Relaxed structures from a DFT study of gaseous AuBr3; name: gold tribromide

They can include metastable forms and fragments. An ion may have rearranged or come apart. Learned potentials proposed many of the starting structures.

The neutral form of AuBr3 (1 Au and 3 Br atoms, singlet), relaxed in ωB97X-D3(BJ):
4
pbc="F F F"
Au 0.08 -0.318 0.357
Br -0.308 1.219 -1.372
Br -2.03 -0.008 1.381
Br 2.258 -0.893 -0.367

The cation of AuBr3 (1 Au and 3 Br atoms, charge +1, doublet), relaxed in ωB97X-D3(BJ):
4
pbc="F F F"
Au 0.831 -0.18 0.352
Br -2.435 0.487 -1.1
Br -1.221 1.068 0.742
Br 2.825 -1.375 0.006

The anion of AuBr3 (1 Au and 3 Br atoms, charge -1, doublet), relaxed in ωB97X-D3(BJ):
4
pbc="F F F"
Au 0.131 -0.138 0.386
Br -0.632 0.69 -1.875
Br -1.922 0.182 1.644
Br 2.424 -0.733 -0.155
